Relaxed surfaces of CsW2VN6 (I41/a)

Miller indices refer to the conventional cell with roughly a = 14.7 Å, c = 15.1 Å. A slab's termination, or an adsorbate's site, needn't be the most stable one. Unless it was free, the lattice is the bulk crystal's, which may come from another functional.

A (100) slab (16 Cs, 96 N, 16 V and 32 W atoms), relaxed in r2SCAN with the first 76 atoms held:
160
Lattice="14.6162 0 0 0 15.1151 0 0 0 31.3159" pbc="T T F"
W 5.791 5.006 12.904
N 1.692 5.413 12.916
N 9 9.702 12.916
W 13.099 10.109 12.904
N 5.825 0.337 13.045
N 13.133 14.778 13.045
N 5.573 3.193 13.088
N 12.881 11.922 13.088
N 7.468 5.464 13.436
N 0.16 9.651 13.436
W 12.529 1.308 13.613
W 9.353 2.47 13.571
Cs 12.885 5.606 13.647
Cs 5.577 9.509 13.647
W 2.044 12.645 13.571
W 5.221 13.807 13.613
N 10.682 1.223 13.931
Cs 2.011 1.828 13.926
N 9.878 6.972 13.923
N 2.57 8.143 13.923
Cs 9.319 13.288 13.926
N 3.374 13.892 13.931
V 6.113 1.787 14.039
N 4.566 5.923 13.966
N 11.874 9.192 13.966
V 13.421 13.328 14.039
W 2.754 6.33 14.141
W 10.062 8.785 14.141
N 9.921 4.116 14.175
N 2.613 10.999 14.175
N 7.849 1.946 14.478
V 8.927 5.566 14.463
V 1.619 9.549 14.463
N 0.54 13.169 14.478
N 13.436 1.832 15.117
N 6.128 13.283 15.117
N 5.086 1.685 15.498
N 12.394 13.43 15.498
N 2.222 5.873 15.818
N 9.53 9.243 15.818
N 8.488 5.725 16.198
N 1.18 9.39 16.198
N 14.076 5.611 16.838
N 6.768 9.504 16.838
V 12.997 1.992 16.853
V 5.689 13.124 16.853
N 12.003 3.442 17.141
N 4.695 11.673 17.141
W 4.554 1.228 17.175
W 11.862 13.888 17.175
V 1.195 5.77 17.277
V 8.503 9.345 17.277
N 12.046 0.586 17.393
N 2.742 1.635 17.35
Cs 5.297 5.73 17.389
N 11.242 6.334 17.385
N 3.934 8.781 17.385
Cs 12.605 9.385 17.389
N 10.05 13.48 17.35
N 4.738 14.529 17.393
Cs 9.04 1.951 17.669
W 12.572 5.087 17.745
W 9.395 6.249 17.702
W 2.087 8.866 17.702
W 5.264 10.028 17.745
Cs 1.732 13.164 17.669
N 14.456 2.094 17.88
N 7.148 13.021 17.88
N 1.735 4.364 18.228
N 9.043 10.751 18.228
N 1.483 7.221 18.271
N 8.791 7.895 18.271
N 5.616 2.144 18.4
W 1.517 2.551 18.412
W 8.825 12.564 18.412
N 12.924 12.971 18.4
N 12.702 7.325 8.912
N 5.394 7.79 8.912
N 8.924 0.033 9.205
N 1.616 15.082 9.205
N 12.221 4.172 9.742
N 4.913 10.943 9.742
V 12.951 5.814 9.943
V 5.643 9.301 9.943
V 1.429 1.643 10.112
N 14.325 1.844 10.108
N 7.017 13.271 10.108
V 8.737 13.472 10.112
N 11.478 1.199 10.166
Cs 5.687 1.636 10.234
N 2.831 6.295 10.151
N 10.139 8.82 10.151
Cs 12.996 13.479 10.234
N 4.17 13.916 10.166
W 4.632 6.844 10.29
W 11.94 8.271 10.29
N 2.022 3.385 10.408
N 9.33 11.73 10.408
W 12.684 2.552 10.541
N 14.608 5.577 10.501
N 7.3 9.538 10.501
W 5.376 12.563 10.541
W 9.703 0.847 10.64
Cs 8.992 5.666 10.616
Cs 1.684 9.449 10.616
W 2.395 14.268 10.64
W 1.692 5.114 11.015
W 9 10.002 11.015
N 5.688 5.493 11.091
N 12.996 9.622 11.091
N 12.002 6.706 11.23
N 4.694 8.409 11.23
N 2.21 0.763 11.491
N 9.518 14.352 11.491
N 8.991 2.298 11.703
N 1.683 12.817 11.703
N 12.793 2.696 12.383
N 5.485 12.419 12.383
N 9.131 4.861 18.933
N 1.823 10.254 18.933
N 12.933 5.26 19.613
N 5.625 9.855 19.613
N 5.098 6.795 19.825
N 12.406 8.321 19.825
N 9.922 0.851 20.086
N 2.614 14.264 20.086
N 1.62 2.064 20.225
N 8.928 13.051 20.225
W 5.616 2.444 20.301
W 12.924 12.671 20.301
Cs 12.932 1.892 20.7
W 12.221 6.71 20.676
W 4.913 8.405 20.676
Cs 5.624 13.223 20.7
N 7.316 1.981 20.815
W 9.24 5.006 20.775
W 1.932 10.11 20.775
N 0.008 13.134 20.815
N 5.286 4.173 20.908
N 12.594 10.942 20.908
W 2.676 0.714 21.026
W 9.984 14.402 21.026
Cs 1.621 5.921 21.082
Cs 8.929 9.194 21.082
N 4.477 1.262 21.165
N 7.599 5.713 21.208
V 5.879 5.914 21.203
N 10.446 6.358 21.15
N 3.138 8.757 21.15
V 13.187 9.201 21.203
N 0.291 9.402 21.208
N 11.785 13.853 21.165
V 8.973 1.744 21.373
V 1.665 13.372 21.373
N 9.703 3.385 21.574
N 2.395 11.73 21.574
N 13 7.524 22.111
N 5.692 7.591 22.111
N 9.222 0.232 22.404
N 1.914 14.883 22.404
